Relaxed structures: I4/mmm TaNi2(110) on R-3c Ga2O3(0001)

4 cells of TaNi2(110) on 3 of Ga2O3(0001), with [1-11] along [10-10]; the film is strained by −2.6% and −4.2% in the plane and +2.3% along its normal. The learned potential PET-MAD placed the film on the substrate, for up to three pairs of terminations. DFT then relaxed up to 6 Å on each side of the interface, with the rest of the substrate held and the rest of the film rigid, and the same atoms of each slab alone.

The interface (48 Ga, 48 Ni, 72 O and 24 Ta atoms), relaxed in r2SCAN+rVV10:
192
Lattice="0 8.6351 0 -7.4782 -4.3175 0 0 0 43.2" pbc="T T F"
Ga -2.493 -1.439 6.685
Ga -4.986 2.878 6.685
Ga 0 2.878 6.685
O -5.712 -1.377 6.819
O -3.431 0.06 6.82
O -5.817 1.317 6.82
O -0.831 1.317 6.82
O -3.219 2.94 6.819
O -5.924 4.377 6.82
O -0.939 4.377 6.82
O -3.324 5.635 6.82
O -0.726 7.258 6.819
Ga -4.987 -2.879 7.709
Ga -2.494 1.438 7.709
Ga -0.001 5.756 7.709
Ga -4.986 0 8.062
Ga -0.001 0 8.062
Ga -2.493 4.318 8.062
O -6.526 -2.884 9.06
O -4.22 -1.541 9.059
O -6.703 0.106 9.059
O -1.718 0.107 9.059
O -4.033 1.434 9.06
O -6.713 2.776 9.059
O -1.727 2.776 9.059
O -4.21 4.424 9.059
O -1.54 5.751 9.06
Ga -2.494 -1.439 9.915
Ga -4.986 2.879 9.915
Ga -0.001 2.879 9.915
Ga -4.986 -2.878 10.478
Ga -2.493 1.44 10.478
Ga 0 5.757 10.478
O -5.966 -1.439 11.309
O -3.249 -0.129 11.309
O -5.742 1.568 11.309
O -0.756 1.568 11.309
O -3.473 2.878 11.309
O -5.742 4.188 11.309
O -0.756 4.188 11.309
O -3.249 5.886 11.309
O -0.98 7.196 11.309
Ga -4.986 0 12.134
Ga 0 0 12.134
Ga -2.493 4.318 12.134
Ga -2.493 -1.439 12.722
Ga -4.986 2.878 12.722
Ga 0 2.878 12.722
O -6.722 -3.008 13.546
O -4.229 -1.31 13.546
O -6.498 0 13.546
O -1.513 0 13.546
O -4.229 1.31 13.546
O -6.722 3.008 13.546
O -1.736 3.008 13.546
O -4.005 4.318 13.546
O -1.736 5.628 13.546
Ga -4.986 -2.878 14.371
Ga -2.493 1.439 14.371
Ga 0 5.757 14.371
Ga -4.986 0 14.959
Ga 0 0 14.959
Ga -2.493 4.318 14.959
O -5.742 -1.568 15.783
O -3.249 0.129 15.783
O -5.966 1.439 15.783
O -0.98 1.439 15.783
O -3.249 2.749 15.783
O -5.742 4.447 15.783
O -0.756 4.447 15.783
O -3.473 5.757 15.783
O -0.756 7.067 15.783
Ga -2.493 -1.439 16.607
Ga -4.986 2.878 16.607
Ga 0 2.878 16.607
Ga -4.986 -2.878 17.196
Ga -2.493 1.439 17.196
Ga 0 5.757 17.196
O -6.725 -2.751 18.006
O -4.003 -1.45 18.028
O -6.733 -0.143 18.001
O -1.75 -0.143 17.967
O -4.209 1.597 17.983
O -6.503 2.899 17.99
O -1.503 2.866 18.032
O -4.199 4.213 18.056
O -1.762 5.853 18.057
Ga -4.982 0.029 18.734
Ga -0.037 0.004 18.791
Ga -2.458 4.266 18.901
Ga -4.962 2.935 19.45
Ga -2.537 7.147 19.443
Ga -7.452 -1.469 19.466
O -5.721 1.309 20.068
O -5.677 -1.37 20.224
O -3.39 0.01 20.222
O -0.816 1.306 20.221
O -5.94 4.348 20.25
O -0.807 7.324 20.179
O -3.243 3.063 20.316
O -0.98 4.334 20.296
O -3.267 5.692 20.563
Ga -7.417 1.467 20.912
Ga -2.521 1.498 21.233
Ga -5.03 5.706 21.338
Ga -4.877 -0.077 21.434
Ga -7.472 -4.297 21.561
Ga -2.576 4.306 21.859
O -6.899 2.723 22.246
O -6.596 0.213 22.254
O -4.131 1.379 22.34
O -6.596 -2.842 22.389
O -1.67 2.759 22.54
O -1.645 0.215 22.579
O -4.356 -1.362 22.795
O -4.266 4.326 22.809
O -1.694 5.639 22.98
Ga -7.32 -1.25 23.125
Ga -2.547 -1.31 23.323
Ga -5.765 1.705 23.284
Ta -1.339 1.244 24.459
Ta -4.743 3.777 24.632
Ta -4.882 -0.81 24.974
Ta -1.117 5.613 24.991
Ni -6.249 -2.969 25.079
Ni -3.676 1.439 25.131
Ni -7.339 3.524 25.094
Ni -2.37 3.456 25.276
Ni -7.398 -0.878 25.387
Ni -2.338 -0.733 25.512
Ni -6.09 1.415 25.485
Ni -3.64 5.681 25.541
Ni -5.525 -1.872 27.171
Ni -4.286 0.26 27.238
Ta -6.795 4.589 27.234
Ni -0.568 6.755 27.246
Ta -3.062 2.434 27.338
Ni -1.794 4.626 27.307
Ta -6.783 0.266 27.532
Ni -0.567 2.422 27.535
Ni -1.802 0.29 27.648
Ni -5.548 2.445 27.621
Ni -4.311 4.598 27.642
Ta -3.043 6.752 27.597
Ni -6.133 -2.949 29.526
Ni -3.659 1.338 29.63
Ni -7.397 3.503 29.584
Ni -2.405 3.524 29.636
Ta -4.908 -0.8 29.676
Ta -1.148 1.354 29.737
Ta -4.912 3.515 29.749
Ta -1.155 5.67 29.684
Ni -7.393 -0.818 29.812
Ni -2.403 -0.802 29.841
Ni -6.146 1.35 29.829
Ni -3.659 5.67 29.849
Ni -5.524 -1.891 32.002
Ta -6.771 0.272 32.001
Ni -4.279 0.275 32.002
Ni -1.785 0.268 32.002
Ni -5.524 2.427 32.002
Ta -3.032 2.43 32.001
Ni -0.539 2.434 32.002
Ta -6.771 4.589 32.001
Ni -4.279 4.593 32.002
Ni -1.785 4.585 32.002
Ta -3.032 6.748 32.001
Ni -0.539 6.752 32.002
Ta -4.904 -0.803 34.237
Ta -1.165 1.356 34.237
Ta -4.904 3.515 34.237
Ta -1.165 5.673 34.237
Ni -6.159 -2.974 34.282
Ni -7.391 -0.791 34.286
Ni -2.42 -0.816 34.282
Ni -6.159 1.343 34.282
Ni -3.652 1.368 34.286
Ni -7.391 3.526 34.286
Ni -2.42 3.502 34.282
Ni -3.652 5.685 34.286
Ni -5.521 -1.872 36.417
Ni -4.289 0.262 36.42
Ni -1.782 0.286 36.417
Ni -5.521 2.445 36.417
Ni -0.55 2.421 36.42
Ni -4.289 4.58 36.42
Ni -1.782 4.604 36.417
Ni -0.55 6.739 36.42
Ta -6.774 0.277 36.515
Ta -3.034 2.436 36.515
Ta -6.774 4.595 36.515
Ta -3.034 6.753 36.515

The strained slab of I4/mmm TaNi2(110) alone (48 Ni and 24 Ta atoms), relaxed in r2SCAN+rVV10:
72
Lattice="0 8.6351 0 -7.4782 -4.3175 0 0 0 25.6" pbc="T T F"
Ta -4.815 -0.887 7.101
Ta -1.076 1.272 7.124
Ta -4.816 3.431 7.124
Ta -1.076 5.59 7.101
Ni -6.067 -3.054 7.244
Ni -3.564 1.281 7.241
Ni -7.304 3.439 7.245
Ni -2.328 3.422 7.24
Ni -7.307 -0.884 7.282
Ni -2.325 -0.889 7.28
Ni -6.063 1.269 7.281
Ni -3.567 5.592 7.281
Ni -5.429 -1.954 9.367
Ta -6.683 0.192 9.434
Ni -4.197 0.179 9.365
Ni -1.689 0.205 9.412
Ni -0.458 2.338 9.416
Ni -5.428 2.363 9.414
Ta -2.943 2.35 9.413
Ta -6.682 4.509 9.416
Ni -4.197 4.496 9.415
Ni -1.69 4.522 9.362
Ta -2.943 6.668 9.434
Ni -0.458 6.655 9.369
Ni -6.053 -3.038 11.671
Ni -7.309 -0.895 11.701
Ta -4.812 -0.889 11.677
Ni -2.316 -0.882 11.7
Ni -6.055 1.277 11.7
Ni -3.571 1.261 11.669
Ta -1.073 1.27 11.686
Ni -7.31 3.42 11.672
Ta -4.812 3.429 11.686
Ni -2.314 3.438 11.668
Ni -3.57 5.581 11.7
Ta -1.073 5.587 11.678
Ni -5.431 -1.975 13.954
Ta -6.678 0.188 13.954
Ni -4.185 0.192 13.954
Ni -1.692 0.184 13.954
Ni -5.431 2.343 13.954
Ta -2.939 2.347 13.954
Ni -0.446 2.35 13.954
Ta -6.678 4.506 13.954
Ni -4.185 4.509 13.954
Ni -1.692 4.502 13.954
Ta -2.939 6.664 13.954
Ni -0.446 6.668 13.954
Ni -6.066 -3.058 16.234
Ni -7.298 -0.875 16.239
Ta -4.811 -0.887 16.189
Ni -2.327 -0.899 16.234
Ni -6.066 1.26 16.234
Ni -3.559 1.284 16.239
Ta -1.072 1.272 16.189
Ni -7.298 3.443 16.239
Ta -4.811 3.431 16.189
Ni -2.327 3.418 16.234
Ni -3.559 5.602 16.239
Ta -1.072 5.59 16.189
Ni -5.428 -1.956 18.37
Ni -4.196 0.179 18.372
Ni -1.689 0.203 18.37
Ni -0.457 2.337 18.372
Ni -5.428 2.361 18.37
Ni -4.196 4.496 18.372
Ni -1.689 4.52 18.37
Ni -0.457 6.655 18.372
Ta -6.68 0.194 18.468
Ta -2.941 2.352 18.468
Ta -6.68 4.511 18.468
Ta -2.941 6.67 18.468
